Relaxed structures from a DFT study of a Ge dangling bond (backed by three Ge) near the interface of nitrided GeO2 on Ge(001)

They can include metastable forms and reference structures, such as a clean host or a free molecule. Learned potentials proposed many of the starting structures, and made any amorphous part.

A reaction's end (Ge125H5N8O56, net moment 1 μB), relaxed in r2SCAN:
194
Lattice="11.3532 0 0 0 11.3532 0 0.4159 -0.037 28.0251" pbc="T T T"
O 5.438 0.122 0.143
O 5.682 5.452 0.19
O 0.137 6.247 0.225
Ge 6.956 6.551 0.81
Ge 4.523 10.066 0.764
Ge 10.694 10.509 0.835
Ge 1.226 0.932 0.86
Ge 9.568 3.559 1.037
Ge 4.484 4.396 0.999
Ge 1.527 7.083 1.052
Ge 7.717 1.912 1.175
Ge 5.886 8.453 2.063
Ge 8.809 0.001 2.222
Ge 0.184 2.722 2.192
Ge 8.643 5.517 2.244
Ge 0.186 8.687 2.28
Ge 2.974 11.262 2.256
Ge 5.826 2.834 2.362
Ge 2.965 5.658 2.393
Ge 7.334 9.855 3.533
Ge 10.091 7.082 3.55
Ge 4.404 1.345 3.663
Ge 1.556 4.153 3.671
Ge 4.454 7.141 3.66
Ge 10.169 1.37 3.752
Ge 7.233 4.248 3.802
Ge 1.644 9.904 3.801
Ge 0.145 5.642 5.022
Ge 8.695 8.464 5.039
Ge 5.889 11.268 5.008
Ge 2.99 2.764 5.099
Ge 8.697 2.798 5.129
Ge 5.835 5.715 5.134
Ge 3.063 8.479 5.156
Ge 0.209 11.326 5.171
Ge 7.274 1.344 6.485
Ge 4.408 4.231 6.492
Ge 10.107 4.25 6.512
Ge 1.596 7.019 6.485
Ge 7.276 7.111 6.53
Ge 4.485 9.912 6.526
Ge 10.112 9.878 6.505
Ge 1.598 1.393 6.58
Ge 5.846 2.793 7.878
Ge 3.002 5.627 7.943
Ge 8.695 5.673 7.916
Ge 0.189 8.455 7.899
Ge 3.041 11.314 7.936
Ge 8.696 11.309 7.926
Ge 0.168 2.835 7.954
Ge 5.865 8.501 7.973
Ge 4.44 1.391 9.332
Ge 7.256 4.241 9.289
Ge 10.124 7.072 9.34
Ge 1.622 9.861 9.329
Ge 10.095 1.401 9.37
Ge 1.593 4.224 9.382
Ge 4.425 7.06 9.375
Ge 7.293 9.918 9.37
Ge 5.857 -0.01 10.748
Ge 8.646 2.87 10.748
Ge 0.196 11.281 10.725
Ge 3.024 2.784 10.764
Ge 5.864 5.625 10.764
Ge 0.185 5.674 10.766
Ge 3.015 8.476 10.822
Ge 8.708 8.484 10.759
Ge 1.623 1.317 12.152
Ge 7.2 1.467 12.156
Ge 4.441 4.197 12.182
Ge 10.07 4.311 12.164
Ge 1.579 7.045 12.25
Ge 7.296 7.064 12.175
Ge 4.489 9.918 12.202
Ge 10.137 9.881 12.174
Ge 8.678 0.045 13.432
Ge 11.476 2.774 13.412
Ge 3.041 5.581 13.604
Ge 5.911 8.474 13.612
Ge 3.086 11.32 13.642
Ge 5.777 2.796 13.701
Ge 8.704 5.748 13.685
Ge 11.482 8.446 13.683
Ge 10.049 1.442 14.861
Ge 1.518 4.085 14.855
Ge 7.354 10.023 14.909
Ge 7.288 4.234 14.999
Ge 4.471 7.035 15.001
Ge 1.646 9.875 14.989
Ge 4.382 1.367 15.245
Ge 9.996 7.2 15.297
Ge 11.566 0.076 16.154
Ge 0.339 5.682 16.245
Ge 8.729 2.853 16.346
Ge 2.76 8.121 16.344
Ge 6.032 5.782 16.411
Ge 2.52 2.546 16.51
Ge 9.05 9.264 16.514
Ge 5.972 11.271 16.496
O 1.704 6.738 16.568
O 7.243 7.011 16.918
N 1.219 1.324 17.189
H 9.664 3.691 17.21
N 10.457 10.311 17.191
O 4.935 10.183 17.457
Ge 7.235 1.587 17.78
O 11.534 4.762 17.788
N 2.959 3.63 17.999
O 5.405 5.248 17.982
O 5.693 2.455 18.061
O 3.163 8.23 18.056
N 8.063 9.396 18.111
Ge 7.313 7.782 18.51
Ge 4.694 3.775 18.602
Ge 4.532 9.035 18.721
Ge 1.531 0.656 18.846
Ge 11.097 9.622 18.791
O 1.373 10.256 18.823
Ge 1.558 4.466 18.855
O 11.205 7.879 18.873
O 5.721 7.855 19.181
O 3.186 0.977 19.289
N 8.191 1.135 19.334
O 8.368 6.877 19.528
Ge 8.42 10.624 19.492
O 1.882 6.006 19.612
O 8.507 4.038 19.82
O 0.38 0.971 20.118
O 10.021 10.182 20.07
Ge 0.473 6.88 20.182
O 1.007 3.587 20.253
O 4.124 9.72 20.263
O 4.8 3.797 20.352
Ge 3.892 0.031 20.59
Ge 8.434 2.46 20.642
Ge 8.848 5.596 20.577
O 7.182 10.11 20.598
O 5.385 0.88 20.847
O 10.565 5.828 20.82
Ge 11.617 2.339 21.184
Ge 5.374 2.536 21.43
O 1.086 7.886 21.461
O 9.915 2.426 21.602
O 7.086 2.692 21.788
O 2.861 0.106 21.984
O 7.994 5.692 22.112
Ge 7.266 10.001 22.336
O 8.197 8.518 22.542
O 1.196 2.252 22.679
O 4.184 2.588 22.739
H 5.886 10.035 22.942
Ge 2.774 1.543 22.981
O 5.702 7.33 22.971
O 8.299 11.302 22.951
Ge 7.437 7.05 23.063
Ge 1.481 7.473 23.105
O 1.59 5.697 23.3
O 3.052 8.141 23.505
O 11.54 8.323 23.946
Ge 4.464 7.356 24.199
O 2.963 0.909 24.591
O 4.154 5.674 24.595
Ge 8.558 0.068 24.682
Ge 2.48 5.191 24.76
O 7.745 6.896 24.757
O 9.374 1.572 25.059
H 7.157 4.113 25.248
Ge 11.048 9.423 25.208
O 9.372 9.93 25.16
O 0.445 11.012 25.243
O 2.555 3.52 25.277
O 6.924 0.013 25.384
N 8.114 4.218 25.562
O 10.357 5.915 25.694
O 4.905 8.217 25.667
Ge 2.049 0.042 25.807
O 1.783 6.371 25.849
Ge 8.611 5.909 25.888
O 5.042 2.009 26.127
O 2.61 9.779 26.137
Ge 8.891 2.759 26.283
Ge 3.425 2.601 26.556
Ge 11.6 6.715 26.599
Ge 6.332 0.973 26.735
O 11.269 8.457 26.671
Ge 3.883 8.873 26.949
N 2.29 1.254 27.148
O 10.219 3.39 27.264
N 7.755 1.865 27.387
O 8.343 6.801 27.38
H 8.146 9.299 27.377
O 3.695 3.751 27.851
O 3.13 7.573 27.869
H 7.945 9.832 27.858

A reaction's end (Ge125H5N8O56, net moment 1 μB), relaxed in r2SCAN:
194
Lattice="11.3532 0 0 0 11.3532 0 0.4159 -0.037 28.0251" pbc="T T T"
O 5.385 0.153 0.16
O 5.676 5.453 0.189
O 0.146 6.2 0.206
H 7.88 10.225 0.586
Ge 6.954 6.555 0.8
Ge 4.528 10.059 0.778
Ge 1.264 0.975 0.888
Ge 4.482 4.385 0.988
Ge 1.528 7.058 1.014
Ge 10.785 10.626 0.967
Ge 9.561 3.553 1.054
Ge 7.7 1.924 1.185
Ge 8.496 11.058 1.761
Ge 5.883 8.448 2.09
Ge 0.181 2.736 2.209
Ge 8.633 5.52 2.245
Ge 0.218 8.683 2.252
Ge 2.988 11.263 2.274
Ge 5.82 2.844 2.384
Ge 2.955 5.648 2.38
Ge 10.087 7.101 3.533
Ge 7.315 9.859 3.568
Ge 4.402 1.353 3.681
Ge 1.545 4.169 3.683
Ge 4.429 7.134 3.652
Ge 10.159 1.398 3.765
Ge 7.219 4.269 3.813
Ge 1.641 9.9 3.8
Ge 0.137 5.665 5.021
Ge 8.697 8.476 5.045
Ge 5.885 11.281 5.028
Ge 2.979 2.774 5.106
Ge 8.679 2.809 5.135
Ge 5.817 5.729 5.139
Ge 3.055 8.482 5.158
Ge 0.192 11.322 5.163
Ge 7.266 1.356 6.502
Ge 4.399 4.238 6.5
Ge 10.103 4.266 6.511
Ge 1.588 7.029 6.494
Ge 7.267 7.123 6.529
Ge 4.477 9.916 6.529
Ge 10.107 9.884 6.516
Ge 1.585 1.399 6.577
Ge 5.837 2.804 7.889
Ge 2.994 5.633 7.949
Ge 8.684 5.685 7.918
Ge 0.185 8.463 7.91
Ge 3.033 11.318 7.936
Ge 8.691 11.316 7.934
Ge 0.157 2.841 7.952
Ge 5.859 8.509 7.977
Ge 4.43 1.397 9.335
Ge 7.249 4.252 9.295
Ge 10.115 7.08 9.345
Ge 1.617 9.869 9.337
Ge 10.088 1.409 9.375
Ge 1.584 4.229 9.384
Ge 4.419 7.067 9.38
Ge 7.285 9.925 9.376
Ge 0.19 11.289 10.729
Ge 5.849 -0.003 10.752
Ge 3.015 2.789 10.767
Ge 8.639 2.878 10.752
Ge 5.857 5.633 10.769
Ge 0.175 5.679 10.769
Ge 3.01 8.482 10.827
Ge 8.701 8.491 10.765
Ge 1.617 1.322 12.157
Ge 7.192 1.475 12.159
Ge 4.434 4.202 12.184
Ge 10.063 4.317 12.168
Ge 7.289 7.07 12.181
Ge 4.484 9.924 12.207
Ge 10.131 9.888 12.178
Ge 1.572 7.051 12.251
Ge 8.671 0.052 13.436
Ge 11.471 2.78 13.415
Ge 3.034 5.586 13.603
Ge 5.905 8.48 13.617
Ge 3.08 11.323 13.647
Ge 5.769 2.802 13.704
Ge 8.696 5.753 13.69
Ge 11.475 8.45 13.687
Ge 10.044 1.449 14.863
Ge 1.515 4.088 14.856
Ge 7.349 10.028 14.914
Ge 7.28 4.239 15.003
Ge 4.462 7.039 15.001
Ge 1.64 9.878 14.993
Ge 4.379 1.367 15.248
Ge 9.99 7.203 15.301
Ge 11.56 0.081 16.155
Ge 0.333 5.682 16.246
Ge 8.723 2.857 16.347
Ge 2.756 8.123 16.349
Ge 6.021 5.787 16.413
Ge 2.518 2.545 16.507
Ge 9.044 9.27 16.519
Ge 5.969 11.272 16.503
O 1.695 6.742 16.568
O 7.225 7.027 16.914
N 1.215 1.327 17.188
H 9.657 3.699 17.207
N 10.451 10.317 17.191
O 4.933 10.174 17.455
Ge 7.234 1.589 17.785
O 11.527 4.755 17.785
N 2.956 3.623 17.999
O 5.394 5.254 17.984
O 5.696 2.463 18.064
O 3.167 8.221 18.06
N 8.059 9.402 18.118
Ge 7.311 7.785 18.511
Ge 4.689 3.777 18.605
Ge 4.533 9.033 18.726
Ge 1.533 0.656 18.844
Ge 11.098 9.625 18.788
O 1.375 10.256 18.813
Ge 1.551 4.454 18.85
O 11.209 7.881 18.859
O 5.726 7.86 19.197
O 3.19 0.974 19.282
N 8.196 1.139 19.334
O 8.38 6.865 19.501
Ge 8.424 10.628 19.501
O 1.885 5.998 19.591
O 8.526 4.038 19.821
O 0.387 0.967 20.12
O 10.026 10.181 20.07
Ge 0.486 6.882 20.164
O 0.996 3.587 20.254
O 4.124 9.722 20.265
O 4.796 3.799 20.355
Ge 3.892 0.035 20.589
Ge 8.44 2.462 20.644
Ge 8.859 5.601 20.572
O 7.194 10.132 20.622
O 5.386 0.884 20.842
O 10.574 5.847 20.822
Ge 11.62 2.334 21.189
Ge 5.375 2.538 21.431
O 1.138 7.882 21.427
O 9.918 2.415 21.608
O 7.087 2.694 21.784
O 2.859 0.111 21.98
O 7.991 5.697 22.098
Ge 7.282 10.006 22.36
O 8.209 8.518 22.541
O 1.201 2.255 22.683
O 4.188 2.583 22.744
Ge 2.776 1.539 22.99
O 5.709 7.344 22.965
H 5.9 10.04 22.962
O 8.313 11.295 23.002
Ge 7.442 7.052 23.057
Ge 1.499 7.451 23.074
O 1.63 5.674 23.256
O 3.05 8.134 23.524
O 11.521 8.269 23.886
Ge 4.474 7.353 24.198
O 2.966 0.884 24.592
O 4.183 5.662 24.576
Ge 8.581 0.027 24.734
Ge 2.514 5.154 24.715
O 7.748 6.895 24.75
O 9.393 1.53 25.133
O 2.589 3.482 25.228
Ge 11.067 9.358 25.174
O 9.392 9.884 25.191
O 0.476 10.946 25.155
H 7.13 4.099 25.281
N 8.108 4.206 25.522
O 6.959 11.314 25.46
O 10.35 5.848 25.676
O 4.914 8.216 25.665
Ge 2.037 0.02 25.801
O 1.798 6.279 25.836
Ge 8.605 5.895 25.875
O 5.032 1.97 26.085
O 2.613 9.774 26.177
Ge 8.871 2.764 26.294
Ge 3.428 2.572 26.532
Ge 11.612 6.633 26.565
O 11.325 8.368 26.606
Ge 6.324 0.974 26.751
Ge 3.895 8.858 26.957
N 2.263 1.25 27.138
O 10.198 3.387 27.282
N 7.687 1.95 27.405
O 8.345 6.787 27.37
H 10.826 10.339 27.544
O 3.711 3.718 27.832
O 3.143 7.531 27.838

A reaction's end (Ge125H5N8O56, net moment 1 μB), relaxed in r2SCAN:
194
Lattice="11.3532 0 0 0 11.3532 0 0.4159 -0.037 28.0251" pbc="T T T"
O 5.515 0.075 0.134
O 5.692 5.455 0.203
O 0.119 6.278 0.213
Ge 6.964 6.559 0.82
Ge 4.551 10.054 0.761
Ge 1.235 0.893 0.87
Ge 10.746 10.415 0.897
Ge 9.565 3.579 1.008
Ge 4.507 4.376 1.002
Ge 1.54 7.052 1.05
Ge 7.743 1.902 1.148
Ge 5.895 8.448 2.075
Ge 0.183 2.71 2.161
Ge 8.829 11.329 2.197
Ge 8.648 5.51 2.252
Ge 0.227 8.62 2.341
Ge 3.003 11.253 2.253
Ge 5.855 2.812 2.359
Ge 2.979 5.63 2.389
Ge 7.347 9.853 3.533
Ge 10.096 7.053 3.58
Ge 4.421 1.337 3.666
Ge 10.165 1.371 3.733
Ge 1.555 4.134 3.661
Ge 4.451 7.133 3.659
Ge 7.237 4.242 3.805
Ge 1.671 9.903 3.813
Ge 0.156 5.618 5.034
Ge 8.702 8.46 5.044
Ge 5.903 11.261 5.012
Ge 2.996 2.756 5.095
Ge 8.705 2.793 5.127
Ge 5.837 5.71 5.132
Ge 3.077 8.474 5.169
Ge 0.213 11.331 5.158
Ge 7.284 1.34 6.487
Ge 4.412 4.225 6.49
Ge 10.116 4.235 6.521
Ge 1.604 7.01 6.487
Ge 7.282 7.104 6.53
Ge 4.501 9.906 6.533
Ge 10.123 9.878 6.5
Ge 1.605 1.385 6.577
Ge 5.852 2.789 7.877
Ge 3.011 5.622 7.946
Ge 8.703 5.667 7.916
Ge 0.197 8.451 7.896
Ge 3.05 11.308 7.934
Ge 8.707 11.305 7.926
Ge 0.178 2.824 7.959
Ge 5.878 8.494 7.979
Ge 4.446 1.389 9.331
Ge 7.262 4.238 9.289
Ge 10.131 7.071 9.339
Ge 1.63 9.856 9.329
Ge 10.104 1.394 9.374
Ge 1.601 4.22 9.383
Ge 4.433 7.055 9.378
Ge 7.304 9.915 9.372
Ge 5.865 -0.012 10.746
Ge 8.654 2.868 10.747
Ge 0.205 11.276 10.727
Ge 3.032 2.782 10.765
Ge 5.872 5.622 10.765
Ge 0.192 5.673 10.765
Ge 3.023 8.473 10.823
Ge 8.717 8.482 10.76
Ge 1.63 1.315 12.153
Ge 7.206 1.466 12.155
Ge 4.448 4.195 12.183
Ge 10.076 4.31 12.162
Ge 7.303 7.063 12.175
Ge 4.496 9.918 12.201
Ge 10.145 9.878 12.176
Ge 1.587 7.043 12.25
Ge 8.684 0.045 13.431
Ge 11.483 2.774 13.411
Ge 3.049 5.58 13.605
Ge 5.918 8.474 13.611
Ge 3.094 11.319 13.643
Ge 5.784 2.796 13.701
Ge 8.712 5.748 13.684
Ge 11.489 8.444 13.684
Ge 10.055 1.443 14.86
Ge 1.524 4.085 14.854
Ge 7.36 10.023 14.908
Ge 7.294 4.236 14.997
Ge 4.478 7.037 15.001
Ge 1.651 9.876 14.988
Ge 4.388 1.368 15.246
Ge 10.004 7.2 15.297
Ge 11.572 0.078 16.154
Ge 0.346 5.682 16.245
Ge 8.736 2.856 16.343
Ge 2.765 8.123 16.344
Ge 6.04 5.785 16.409
Ge 2.525 2.547 16.51
Ge 9.057 9.265 16.511
Ge 5.98 11.275 16.496
O 1.712 6.737 16.57
O 7.254 7.011 16.92
N 1.224 1.325 17.19
H 9.671 3.694 17.208
N 10.461 10.314 17.19
O 4.938 10.193 17.46
Ge 7.24 1.594 17.778
O 11.539 4.762 17.788
N 2.964 3.635 17.997
O 5.411 5.252 17.979
O 5.696 2.459 18.059
O 3.164 8.24 18.056
N 8.068 9.401 18.106
Ge 7.316 7.788 18.51
Ge 4.699 3.78 18.598
Ge 4.535 9.043 18.721
Ge 1.53 0.661 18.849
Ge 11.097 9.626 18.793
O 1.373 10.261 18.83
Ge 1.564 4.469 18.855
O 11.203 7.883 18.87
O 5.722 7.859 19.174
O 3.185 0.984 19.294
N 8.196 1.145 19.332
O 8.366 6.89 19.539
Ge 8.421 10.632 19.486
O 1.882 6.012 19.609
O 8.502 4.05 19.827
O 0.377 0.979 20.118
O 10.018 10.187 20.069
Ge 0.472 6.883 20.179
O 1.025 3.588 20.256
O 4.807 3.808 20.348
O 4.127 9.727 20.264
Ge 3.894 0.038 20.591
Ge 8.436 2.468 20.644
Ge 8.845 5.606 20.586
O 7.167 10.124 20.577
O 5.386 0.89 20.848
O 10.566 5.829 20.817
Ge 11.62 2.347 21.185
Ge 5.377 2.547 21.428
O 1.083 7.89 21.456
O 9.919 2.439 21.602
O 7.087 2.701 21.789
O 2.867 0.112 21.989
O 7.996 5.713 22.125
Ge 7.245 10.022 22.316
O 8.18 8.544 22.518
O 1.199 2.256 22.682
O 4.185 2.604 22.735
O 8.279 -0.028 22.923
H 5.866 10.054 22.924
Ge 2.78 1.553 22.98
O 5.685 7.334 22.959
Ge 7.425 7.079 23.056
Ge 1.462 7.48 23.104
O 1.568 5.703 23.305
O 3.034 8.147 23.508
O 11.51 8.334 23.928
Ge 4.45 7.359 24.191
O 2.986 0.934 24.593
O 4.136 5.676 24.587
Ge 8.534 0.128 24.651
Ge 2.461 5.201 24.766
O 7.733 6.979 24.754
O 9.268 1.69 24.972
H 7.122 4.223 25.144
Ge 11.041 9.457 25.18
O 9.382 10.022 25.172
O 0.492 11.021 25.161
O 2.533 3.534 25.3
O 6.913 0.027 25.373
N 8.047 4.309 25.545
O 10.329 5.993 25.675
O 4.903 8.209 25.661
Ge 2.075 0.04 25.792
O 1.769 6.395 25.845
Ge 8.585 5.985 25.888
O 5.018 1.993 26.147
O 2.628 9.781 26.136
Ge 8.815 2.847 26.249
Ge 3.407 2.602 26.568
Ge 11.587 6.759 26.589
Ge 6.329 0.977 26.734
H 10.686 0.976 26.744
O 11.278 8.508 26.652
Ge 3.894 8.867 26.951
N 2.275 1.244 27.149
O 10.119 3.548 27.225
H 10.363 0.853 27.403
N 7.728 1.915 27.371
O 8.323 6.863 27.388
O 3.698 3.749 27.862
O 3.13 7.577 27.872

A reaction's end (Ge125H5N8O56, net moment 1 μB), relaxed in r2SCAN:
194
Lattice="11.3532 0 0 0 11.3532 0 0.4159 -0.037 28.0251" pbc="T T T"
O 5.445 0.091 0.151
O 5.68 5.484 0.197
O 0.102 6.198 0.186
Ge 10.439 11.161 0.443
Ge 1.223 1.01 0.82
Ge 6.971 6.57 0.81
Ge 4.505 10.054 0.772
Ge 4.459 4.434 0.973
Ge 1.427 7.098 1.036
Ge 9.547 3.589 1.065
Ge 7.679 1.953 1.218
Ge 5.894 8.469 2.063
Ge 0.192 2.775 2.203
Ge 2.904 11.237 2.232
Ge 8.823 0.065 2.274
Ge 8.613 5.519 2.288
Ge 5.764 2.858 2.374
Ge 2.931 5.694 2.379
Ge 0.061 8.611 2.36
Ge 7.358 9.851 3.531
Ge 4.356 1.325 3.643
Ge 10.073 7.01 3.646
Ge 1.555 4.182 3.692
Ge 4.442 7.154 3.65
Ge 10.18 1.422 3.782
Ge 7.193 4.245 3.823
Ge 1.572 9.878 3.781
Ge 5.881 11.267 4.991
Ge 2.978 2.758 5.106
Ge 0.141 5.6 5.102
Ge 8.681 8.45 5.072
Ge 8.685 2.812 5.153
Ge 5.806 5.724 5.15
Ge 3.042 8.486 5.151
Ge 0.195 11.334 5.184
Ge 7.256 1.344 6.485
Ge 4.388 4.23 6.501
Ge 1.589 7.026 6.503
Ge 4.474 9.915 6.521
Ge 10.098 9.883 6.516
Ge 1.587 1.392 6.594
Ge 10.087 4.23 6.569
Ge 7.249 7.111 6.553
Ge 5.835 2.795 7.885
Ge 8.678 5.679 7.941
Ge 0.179 8.463 7.913
Ge 3.038 11.316 7.942
Ge 8.677 11.309 7.936
Ge 0.155 2.813 7.989
Ge 2.991 5.626 7.96
Ge 5.844 8.504 7.989
Ge 4.432 1.395 9.341
Ge 7.242 4.24 9.303
Ge 1.617 9.865 9.339
Ge 10.079 1.387 9.393
Ge 1.579 4.223 9.396
Ge 4.412 7.058 9.391
Ge 10.114 7.08 9.354
Ge 7.277 9.918 9.382
Ge 0.188 11.274 10.741
Ge 5.848 -0.006 10.759
Ge 3.016 2.786 10.774
Ge 8.635 2.87 10.761
Ge 5.855 5.625 10.778
Ge 0.173 5.678 10.777
Ge 3.004 8.477 10.835
Ge 8.699 8.489 10.772
Ge 1.616 1.316 12.16
Ge 7.19 1.468 12.168
Ge 4.434 4.196 12.194
Ge 10.06 4.314 12.172
Ge 7.289 7.065 12.185
Ge 4.481 9.92 12.209
Ge 10.131 9.877 12.19
Ge 1.57 7.046 12.261
Ge 8.673 0.047 13.441
Ge 11.472 2.778 13.416
Ge 3.035 5.583 13.611
Ge 5.905 8.478 13.619
Ge 5.77 2.797 13.713
Ge 8.697 5.749 13.696
Ge 11.476 8.443 13.698
Ge 3.08 11.319 13.651
Ge 10.046 1.447 14.863
Ge 1.514 4.086 14.858
Ge 7.35 10.024 14.917
Ge 7.282 4.235 15.009
Ge 4.466 7.039 15.005
Ge 1.642 9.874 14.999
Ge 4.38 1.362 15.253
Ge 9.99 7.2 15.309
Ge 11.562 0.081 16.154
Ge 0.335 5.681 16.249
Ge 8.729 2.853 16.35
Ge 6.028 5.789 16.413
Ge 2.76 8.121 16.355
Ge 2.52 2.543 16.506
Ge 9.046 9.268 16.521
Ge 5.97 11.268 16.506
O 1.702 6.737 16.567
O 7.236 7.022 16.921
N 1.214 1.329 17.188
H 9.663 3.69 17.215
N 10.452 10.318 17.19
O 4.94 10.159 17.451
Ge 7.24 1.585 17.786
O 11.53 4.757 17.789
N 2.961 3.62 17.996
O 5.391 5.26 17.981
O 5.706 2.471 18.052
O 3.171 8.215 18.067
N 8.065 9.401 18.122
Ge 7.319 7.783 18.518
Ge 4.695 3.779 18.597
Ge 4.539 9.026 18.729
Ge 1.546 0.652 18.838
Ge 1.558 4.454 18.848
O 11.215 7.88 18.849
Ge 11.105 9.624 18.783
O 1.383 10.253 18.804
O 5.732 7.854 19.202
O 3.211 0.965 19.252
N 8.205 1.139 19.336
O 8.386 6.872 19.516
Ge 8.434 10.627 19.502
O 1.897 5.997 19.586
O 8.549 4.046 19.83
O 0.413 0.964 20.126
O 10.038 10.183 20.069
Ge 0.5 6.888 20.155
O 1.001 3.592 20.253
O 4.81 3.805 20.346
O 4.14 9.726 20.265
Ge 3.911 0.043 20.572
Ge 8.457 2.464 20.643
Ge 8.874 5.609 20.583
O 7.21 10.121 20.626
O 5.404 0.893 20.826
O 10.588 5.865 20.833
Ge 11.636 2.333 21.189
Ge 5.395 2.545 21.42
O 1.167 7.901 21.4
O 9.934 2.408 21.608
O 7.105 2.701 21.781
O 2.867 0.136 21.952
O 8.008 5.709 22.112
Ge 7.302 10.015 22.364
O 8.23 8.53 22.57
O 1.219 2.267 22.684
O 4.212 2.598 22.732
Ge 2.8 1.557 22.975
O 5.722 7.377 22.965
H 5.921 10.062 22.968
O 8.338 11.31 22.986
Ge 7.452 7.063 23.069
Ge 1.52 7.481 23.05
O 1.633 5.703 23.236
O 3.069 8.153 23.52
O 11.549 8.329 23.842
Ge 4.486 7.361 24.195
O 4.192 5.664 24.535
O 3.017 0.877 24.561
Ge 8.603 0.058 24.717
Ge 2.525 5.156 24.679
O 7.718 6.887 24.767
O 9.376 1.588 25.093
O 2.631 3.478 25.171
Ge 11.096 9.388 25.151
O 9.423 9.92 25.184
O 0.492 10.983 25.195
H 7.111 4.107 25.279
O 6.98 -0.034 25.44
N 8.073 4.212 25.575
O 10.338 5.874 25.628
O 4.899 8.172 25.698
Ge 2.08 0.049 25.784
O 1.805 6.238 25.838
Ge 8.598 5.899 25.885
O 5.083 1.985 26.104
O 2.648 9.798 26.132
Ge 8.869 2.774 26.313
Ge 3.472 2.606 26.502
Ge 11.612 6.619 26.537
O 11.358 8.363 26.558
Ge 6.353 0.951 26.756
Ge 3.87 8.852 26.963
N 2.316 1.291 27.107
O 10.174 3.465 27.288
H 10.263 0.674 27.377
N 7.74 1.882 27.428
O 8.375 6.789 27.387
O 3.731 3.787 27.773
O 3.036 7.589 27.862
H 10.971 9.724 27.915
